Relaxed surfaces of Ni6Ge2B (P-62m)

Miller indices refer to the conventional cell with roughly a = 6.3 Å, c = 2.9 Å. A slab's termination, or an adsorbate's site, needn't be the most stable one. Unless it was free, the lattice is the bulk crystal's, which may come from another functional.

A (11-21) slab (5 B, 10 Ge and 30 Ni atoms), relaxed in r2SCAN with the first 23 atoms held:
45
Lattice="6.7994 0 0 -1.4896 6.6342 0 0 0 23.5852" pbc="T T F"
B 0.66 0.825 6.05
Ni 4.756 5.942 6.053
Ni 2.599 1.344 6.431
Ni 0.742 2.83 6.431
Ni 3.036 3.793 6.455
Ge 5.388 3.792 6.579
Ge 2.519 6.088 6.579
Ni 5.393 1.469 6.659
Ni 0.251 5.584 6.659
Ni 0.647 0.808 7.992
B 1.952 2.439 7.977
Ni 4.24 5.297 8.408
Ni 3.91 2.825 8.479
Ni 1.9 4.434 8.479
Ni 2.963 0.465 8.725
Ni -0.196 2.993 8.725
Ge 5.31 0.971 8.977
Ge -0.216 5.393 8.977
Ni 1.891 2.362 9.985
B 3.183 3.978 10.039
Ni 0.2 0.25 10.543
Ni 5.132 4.395 10.596
Ni 3.164 5.97 10.596
Ni 4.203 2.057 10.892
Ni 1.086 4.551 10.892
Ge 2.544 0.328 11.07
Ge -0.238 2.554 11.07
Ni 3.211 4.012 12.142
B 4.499 5.621 12.123
Ni 1.544 1.929 12.547
Ni 5.971 0.954 12.748
Ni -0.377 6.035 12.748
Ni 5.577 3.673 12.942
Ni 2.361 6.246 12.942
Ge 3.853 2.009 13.288
Ge 1.117 4.199 13.288
Ni 4.353 5.439 14.193
B 0.32 0.399 14.435
Ni 2.272 0.83 14.65
Ni 0.312 2.399 14.65
Ni 2.735 3.417 14.83
Ni 5.082 1.017 15.022
Ni -0.122 5.182 15.022
Ge 5.101 3.417 15.391
Ge 2.216 5.725 15.391

A (11-21) slab with Cl added as an adsorbate (5 B, 1 Cl, 10 Ge and 30 Ni atoms), relaxed in r2SCAN with the first 25 atoms held:
46
Lattice="6.7994 0 0 -1.4896 6.6342 0 0 0 23.5852" pbc="T T F"
Ge 5.073 3.389 5.688
Ge 2.195 5.692 5.688
Ni 5.054 0.994 6.065
Ni -0.137 5.149 6.065
Ni 2.712 3.389 6.279
Ni 2.258 0.8 6.427
Ni 0.286 2.378 6.427
B 0.305 0.381 6.657
Ni 4.337 5.419 6.87
Ge 3.832 1.967 7.816
Ge 1.08 4.17 7.816
Ni 5.527 3.652 8.137
Ni 2.353 6.193 8.137
Ni 5.946 0.923 8.342
Ni -0.402 6.004 8.342
Ni 1.514 1.891 8.508
B 4.457 5.569 8.924
Ni 3.164 3.954 8.977
Ge 2.547 0.35 9.985
Ge -0.216 2.562 9.985
Ni 4.236 2.056 10.238
Ni 1.078 4.584 10.238
Ni 0.2 0.25 10.542
Ni 5.132 4.395 10.489
Ni 3.164 5.97 10.489
B 3.182 3.975 11.03
Ni 1.882 2.351 11.136
Ge 5.319 1.002 12.041
Ge -0.187 5.409 12.041
Ni 3.074 0.452 12.472
Ni -0.233 3.098 12.472
Ni 3.899 2.854 12.592
Ni 1.93 4.429 12.592
Ni 4.275 5.341 12.745
Ni 0.693 0.866 12.967
B 1.958 2.447 13.189
Ni 5.327 1.211 14.339
Ni 0.014 5.462 14.339
Ge 5.258 3.593 14.515
Ge 2.354 5.917 14.515
Ni 2.891 3.613 14.719
Ni 2.423 1.137 14.78
Ni 0.578 2.613 14.78
B 0.412 0.515 14.869
Ni 4.536 5.668 15.231
Cl 2.107 2.632 16.548

A (11-21) slab with Cl added as an adsorbate (5 B, 1 Cl, 10 Ge and 30 Ni atoms), relaxed in r2SCAN with the first 23 atoms held:
46
Lattice="6.7994 0 0 -1.4896 6.6342 0 0 0 23.5852" pbc="T T F"
B 0.66 0.825 6.05
Ni 4.756 5.942 6.053
Ni 2.599 1.344 6.431
Ni 0.742 2.83 6.431
Ni 3.036 3.793 6.455
Ge 5.388 3.792 6.579
Ge 2.519 6.088 6.579
Ni 5.393 1.469 6.659
Ni 0.251 5.584 6.659
Ni 0.647 0.808 7.992
B 1.952 2.439 7.977
Ni 4.24 5.297 8.408
Ni 3.91 2.825 8.479
Ni 1.9 4.434 8.479
Ni 2.963 0.465 8.725
Ni -0.196 2.993 8.725
Ge 5.31 0.971 8.977
Ge -0.216 5.393 8.977
Ni 1.891 2.362 9.985
B 3.183 3.978 10.039
Ni 0.2 0.25 10.543
Ni 5.132 4.395 10.596
Ni 3.164 5.97 10.596
Ni 4.209 2.077 10.89
Ni 1.105 4.561 10.89
Ge 2.546 0.34 11.061
Ge -0.226 2.559 11.061
B 4.515 5.641 12.099
Ni 3.23 4.036 12.19
Ni 1.514 1.892 12.572
Ni 5.962 0.965 12.723
Ni -0.365 6.029 12.723
Ni 5.621 3.644 12.953
Ni 2.324 6.283 12.953
Ge 3.837 2.025 13.275
Ge 1.135 4.187 13.275
Ni 4.358 5.445 14.169
B 0.33 0.412 14.325
Ni 2.302 0.858 14.741
Ni 0.333 2.434 14.741
Ni 2.79 3.485 14.935
Ni 5.113 1.047 14.983
Ni -0.098 5.218 14.983
Ge 5.134 3.481 15.378
Ge 2.271 5.772 15.378
Cl 1.774 2.216 16.511

A (11-21) slab (5 B, 10 Ge and 30 Ni atoms), relaxed in r2SCAN with the first 25 atoms held:
45
Lattice="6.7994 0 0 -1.4896 6.6342 0 0 0 23.5852" pbc="T T F"
Ge 5.073 3.389 5.688
Ge 2.195 5.692 5.688
Ni 5.054 0.994 6.065
Ni -0.137 5.149 6.065
Ni 2.712 3.389 6.279
Ni 2.258 0.8 6.427
Ni 0.286 2.378 6.427
B 0.305 0.381 6.657
Ni 4.337 5.419 6.87
Ge 3.832 1.967 7.816
Ge 1.08 4.17 7.816
Ni 5.527 3.652 8.137
Ni 2.353 6.193 8.137
Ni 5.946 0.923 8.342
Ni -0.402 6.004 8.342
Ni 1.514 1.891 8.508
B 4.457 5.569 8.924
Ni 3.164 3.954 8.977
Ge 2.547 0.35 9.985
Ge -0.216 2.562 9.985
Ni 4.236 2.056 10.238
Ni 1.078 4.584 10.238
Ni 0.2 0.25 10.542
Ni 5.132 4.395 10.489
Ni 3.164 5.97 10.489
B 3.189 3.985 11.029
Ni 1.9 2.373 11.118
Ge 5.331 0.989 12.093
Ge -0.203 5.418 12.093
Ni 3.064 0.447 12.367
Ni -0.235 3.088 12.367
Ni 3.929 2.847 12.594
Ni 1.917 4.457 12.594
Ni 4.259 5.321 12.686
Ni 0.693 0.866 13.044
B 1.987 2.483 13.121
Ni 5.417 1.462 14.399
Ni 0.24 5.606 14.399
Ge 5.388 3.792 14.518
Ge 2.52 6.088 14.518
Ni 2.604 1.346 14.641
Ni 0.743 2.836 14.641
Ni 3.038 3.796 14.623
B 0.657 0.821 14.999
Ni 4.753 5.939 15.058

A (11-21) slab with OH added as an adsorbate (5 B, 10 Ge, 1 H, 30 Ni and 1 O atoms), relaxed in r2SCAN with the first 25 atoms held:
47
Lattice="6.7994 0 0 -1.4896 6.6342 0 0 0 23.5852" pbc="T T F"
Ge 5.073 3.389 5.688
Ge 2.195 5.692 5.688
Ni 5.054 0.994 6.065
Ni -0.137 5.149 6.065
Ni 2.712 3.389 6.279
Ni 2.258 0.8 6.427
Ni 0.286 2.378 6.427
B 0.305 0.381 6.657
Ni 4.337 5.419 6.87
Ge 3.832 1.967 7.816
Ge 1.08 4.17 7.816
Ni 5.527 3.652 8.137
Ni 2.353 6.193 8.137
Ni 5.946 0.923 8.342
Ni -0.402 6.004 8.342
Ni 1.514 1.891 8.508
B 4.457 5.569 8.924
Ni 3.164 3.954 8.977
Ge 2.547 0.35 9.985
Ge -0.216 2.562 9.985
Ni 4.236 2.056 10.238
Ni 1.078 4.584 10.238
Ni 0.2 0.25 10.542
Ni 5.132 4.395 10.489
Ni 3.164 5.97 10.489
B 3.18 3.981 11.01
Ni 1.891 2.367 11.09
Ge 5.332 0.975 12.101
Ge -0.216 5.416 12.107
Ni 3.022 0.457 12.339
Ni -0.22 3.051 12.351
Ni 3.908 2.858 12.566
Ni 1.926 4.446 12.582
Ni 4.266 5.326 12.704
B 1.96 2.455 13.071
Ni 0.656 0.832 13.216
Ni 5.291 1.571 14.344
Ni 0.346 5.557 14.366
Ge 5.428 3.861 14.532
Ge 2.569 6.114 14.513
Ni 2.701 1.411 14.591
Ni 0.792 2.916 14.602
Ni 3.09 3.834 14.621
Ni 4.807 6.025 15.002
B 0.851 0.956 15.261
O 0.434 0.517 16.541
H -0.151 1.146 16.984

A (11-21) slab with OH added as an adsorbate (5 B, 10 Ge, 1 H, 30 Ni and 1 O atoms), relaxed in r2SCAN with the first 25 atoms held:
47
Lattice="6.7994 0 0 -1.4896 6.6342 0 0 0 23.5852" pbc="T T F"
Ge 5.073 3.389 5.688
Ge 2.195 5.692 5.688
Ni 5.054 0.994 6.065
Ni -0.137 5.149 6.065
Ni 2.712 3.389 6.279
Ni 2.258 0.8 6.427
Ni 0.286 2.378 6.427
B 0.305 0.381 6.657
Ni 4.337 5.419 6.87
Ge 3.832 1.967 7.816
Ge 1.08 4.17 7.816
Ni 5.527 3.652 8.137
Ni 2.353 6.193 8.137
Ni 5.946 0.923 8.342
Ni -0.402 6.004 8.342
Ni 1.514 1.891 8.508
B 4.457 5.569 8.924
Ni 3.164 3.954 8.977
Ge 2.547 0.35 9.985
Ge -0.216 2.562 9.985
Ni 4.236 2.056 10.238
Ni 1.078 4.584 10.238
Ni 0.2 0.25 10.542
Ni 5.132 4.395 10.489
Ni 3.164 5.97 10.489
B 3.188 3.984 11.025
Ni 1.898 2.372 11.089
Ge 5.318 0.962 12.127
Ge -0.227 5.399 12.127
Ni 2.998 0.446 12.341
Ni -0.222 3.022 12.341
Ni 3.91 2.835 12.586
Ni 1.91 4.436 12.586
Ni 4.236 5.293 12.625
B 1.946 2.432 13.074
Ni 0.648 0.81 13.252
Ni 5.306 1.516 14.414
Ni 0.316 5.509 14.414
Ge 5.396 3.81 14.538
Ge 2.535 6.1 14.538
Ni 2.675 1.394 14.588
Ni 0.774 2.916 14.588
Ni 3.068 3.833 14.606
Ni 4.786 5.98 14.875
B 0.715 0.893 15.342
O 0.845 1.056 16.705
H 0.345 0.431 17.245
